Relaxed structures from a DFT study of Cu on Si's site in SiC (F-43m)

They can include metastable forms and reference structures, such as a clean host or a free molecule. Learned potentials proposed many of the starting structures, and made any amorphous part.

A periodic cell (C128CuSi127, charge -1, net moment 2 μB), relaxed in r2SCAN:
256
Lattice="-8.7134 8.7134 8.7134 8.7134 -8.7134 8.7134 8.7134 8.7134 -8.7134" pbc="T T T"
C 7.578 7.531 -7.531
Si 8.7 6.522 -6.522
Si 6.55 8.694 -6.538
C 7.626 5.418 -5.418
C 11.979 5.445 -5.445
C 5.435 7.622 -5.432
C 9.801 7.616 -5.437
C 7.623 9.802 -5.441
Si 4.355 4.355 -4.355
Si 6.535 6.528 -4.356
Si 10.888 6.534 -4.355
Si 4.355 8.711 -4.354
Si 8.713 8.711 -4.36
Si 8.711 4.345 -4.345
C 7.624 3.257 -3.256
C 11.979 3.268 -3.268
C 5.443 5.443 -3.263
C 9.803 5.442 -3.262
C 3.264 7.626 -3.264
C 7.623 7.623 -3.266
C 5.445 9.803 -3.266
C 3.268 11.98 -3.268
Si 4.351 2.177 -2.177
Si 8.714 2.173 -2.173
Si 13.074 2.18 -2.18
Si 6.533 4.353 -2.176
Si 10.892 4.356 -2.177
Si 4.355 6.535 -2.178
Si 8.713 6.534 -2.179
Si 2.177 8.713 -2.177
Si 6.535 8.713 -2.18
Si 4.357 10.891 -2.178
Si 2.177 13.072 -2.178
C 3.263 1.092 -1.091
C 7.623 1.086 -1.086
C 11.985 1.089 -1.088
C 5.444 3.266 -1.088
C 9.804 3.265 -1.087
C 3.267 5.448 -1.09
C 7.624 5.444 -1.088
C 1.087 7.625 -1.088
C 5.446 7.625 -1.089
C 3.267 9.803 -1.088
C 1.088 11.98 -1.089
C 3.272 14.151 -1.087
Si 4.345 0 0
Si 8.714 0 0
Si 13.085 0 0
Cu 17.363 0 0
Si 2.165 2.177 -0.006
Si 6.531 2.176 0.001
Si 10.897 2.176 0
Si 4.356 4.359 0
Si 8.713 4.355 0.001
Si 2.177 6.534 0
Si 6.536 6.536 0
Si -0.001 8.713 0
Si 4.356 8.713 0
Si 2.177 10.893 0
Si 0 13.074 0.003
Si 4.356 13.068 0.001
Si 2.165 15.25 0.006
C 3.263 -1.092 1.092
C 7.623 -1.086 1.087
C 11.985 -1.089 1.089
C 5.441 1.088 1.089
C 9.804 1.088 1.089
C 14.171 1.087 1.087
C 3.272 3.276 1.087
C 7.623 3.266 1.089
C 11.984 3.266 1.09
C 1.088 5.447 1.09
C 5.447 5.448 1.089
C 9.802 5.445 1.09
C -1.089 7.624 1.089
C 3.267 7.624 1.089
C 7.624 7.624 1.09
C 1.087 9.802 1.089
C 5.446 9.802 1.089
C -1.09 11.98 1.091
C 3.267 11.979 1.09
C 1.088 14.151 1.098
C 1.153 1.154 1.154
Si 4.351 -2.177 2.177
Si 8.714 -2.173 2.173
Si 13.074 -2.18 2.181
Si 2.165 -0.006 2.178
Si 6.531 0.001 2.177
Si 10.897 0 2.177
Si -0.005 2.175 2.176
Si 4.35 2.178 2.178
Si 8.713 2.176 2.177
Si 13.081 2.172 2.173
Si -2.177 4.354 2.175
Si 2.177 4.355 2.178
Si 6.534 4.357 2.179
Si 10.894 4.354 2.178
Si 0 6.534 2.179
Si 4.357 6.535 2.179
Si 8.713 6.535 2.18
Si -2.178 8.713 2.178
Si 2.177 8.713 2.178
Si 6.535 8.714 2.18
Si -0.001 10.893 2.18
Si 4.355 10.892 2.178
Si -2.178 13.07 2.185
Si 2.175 13.069 2.18
C 7.624 -3.257 3.257
C 11.979 -3.268 3.269
C 5.444 -1.089 3.267
C 9.804 -1.087 3.265
C 3.272 1.087 3.276
C 7.623 1.089 3.266
C 11.984 1.09 3.267
C -3.266 3.267 3.268
C 1.088 3.276 3.276
C 5.445 3.267 3.268
C 9.802 3.264 3.265
C -1.091 5.447 3.269
C 3.268 5.447 3.269
C 7.623 5.445 3.266
C -3.266 7.625 3.266
C 1.089 7.624 3.269
C 5.445 7.624 3.266
C -1.09 9.802 3.269
C 3.264 9.801 3.264
C -3.27 11.976 3.271
C 1.089 11.976 3.272
Si 8.711 -4.345 4.345
Si 4.355 -4.356 4.356
Si 6.533 -2.176 4.353
Si 10.892 -2.177 4.356
Si 4.356 0 4.359
Si 8.713 0 4.355
Si -2.177 2.175 4.355
Si 2.177 2.178 4.355
Si 6.534 2.178 4.357
Si 10.894 2.177 4.355
Si -4.356 4.355 4.356
Si -0.001 4.36 4.36
Si 4.357 4.358 4.358
Si 8.712 4.354 4.354
Si -2.18 6.535 4.357
Si 2.18 6.536 4.359
Si 6.537 6.538 4.359
Si 0 8.713 4.359
Si 4.356 8.716 4.355
Si -2.18 10.89 4.361
Si 2.179 10.89 4.358
C 7.626 -5.418 5.419
C 11.979 -5.445 5.445
C 5.443 -3.263 5.443
C 9.803 -3.263 5.442
C 3.267 -1.09 5.448
C 7.624 -1.088 5.445
C 1.088 1.089 5.447
C 5.447 1.088 5.448
C 9.802 1.089 5.445
C -1.091 3.269 5.448
C 3.268 3.268 5.447
C 7.623 3.266 5.445
C -3.269 5.446 5.446
C 1.089 5.449 5.449
C 5.447 5.446 5.446
C 9.801 5.437 5.438
C -1.091 7.625 5.448
C 3.27 7.624 5.447
C 7.623 7.625 5.442
C -3.269 9.802 5.447
C 1.09 9.8 5.449
C 5.436 9.805 5.433
Si 8.7 -6.523 6.523
Si 6.535 -4.357 6.529
Si 10.888 -4.356 6.534
Si 4.355 -2.178 6.535
Si 8.713 -2.179 6.534
Si 2.177 0 6.534
Si 6.536 0 6.536
Si 0 2.179 6.534
Si 4.357 2.179 6.536
Si 8.713 2.18 6.535
Si -2.18 4.357 6.535
Si 2.18 4.359 6.536
Si 6.537 4.359 6.539
Si -4.364 6.536 6.536
Si 0 6.537 6.537
Si 4.368 6.541 6.541
Si 8.708 6.538 6.538
Si -2.183 8.713 6.537
Si 2.184 8.713 6.537
Si 6.55 8.732 6.539
C 7.579 -7.531 7.531
C 5.436 -5.432 7.622
C 9.801 -5.437 7.616
C 3.264 -3.264 7.626
C 7.623 -3.266 7.623
C 1.087 -1.089 7.625
C 5.446 -1.089 7.625
C -1.089 1.089 7.624
C 3.267 1.089 7.624
C 7.624 1.089 7.625
C -3.266 3.265 7.625
C 1.089 3.269 7.624
C 5.445 3.266 7.624
C -1.091 5.447 7.625
C 3.27 5.447 7.624
C 7.623 5.442 7.625
C -7.561 7.56 7.56
C -3.272 7.625 7.625
C 1.091 7.625 7.625
C 5.458 7.626 7.627
Si 6.55 -6.539 8.695
Si 4.356 -4.355 8.711
Si 8.713 -4.361 8.711
Si 2.177 -2.177 8.714
Si 6.535 -2.18 8.713
Si -0.001 0 8.714
Si 4.356 0 8.714
Si -2.178 2.178 8.714
Si 2.177 2.177 8.714
Si 6.535 2.18 8.714
Si 0 4.358 8.713
Si 4.355 4.354 8.716
Si -2.183 6.537 8.713
Si 2.184 6.537 8.714
Si 6.55 6.538 8.733
C 7.623 -5.442 9.802
C 5.445 -3.266 9.803
C 3.267 -1.089 9.803
C 1.087 1.089 9.803
C 5.446 1.089 9.803
C -1.09 3.269 9.802
C 3.264 3.264 9.802
C -3.269 5.447 9.802
C 1.09 5.448 9.801
C 5.436 5.432 9.805
Si 4.357 -2.179 10.892
Si 2.177 0 10.893
Si -0.001 2.18 10.893
Si 4.355 2.178 10.892
Si -2.18 4.36 10.89
Si 2.179 4.357 10.891
C 3.268 -3.268 11.98
C 1.088 -1.089 11.98
C -1.09 1.091 11.98
C 3.267 1.09 11.979
C -3.27 3.27 11.977
C 1.089 3.272 11.976
Si 2.177 -2.178 13.072
Si 0 0.002 13.074
Si 4.356 0 13.068
Si -2.178 2.185 13.07
Si 2.175 2.179 13.069
C 3.272 -1.087 14.151
C 1.088 1.097 14.151
Si 2.165 0.006 15.25
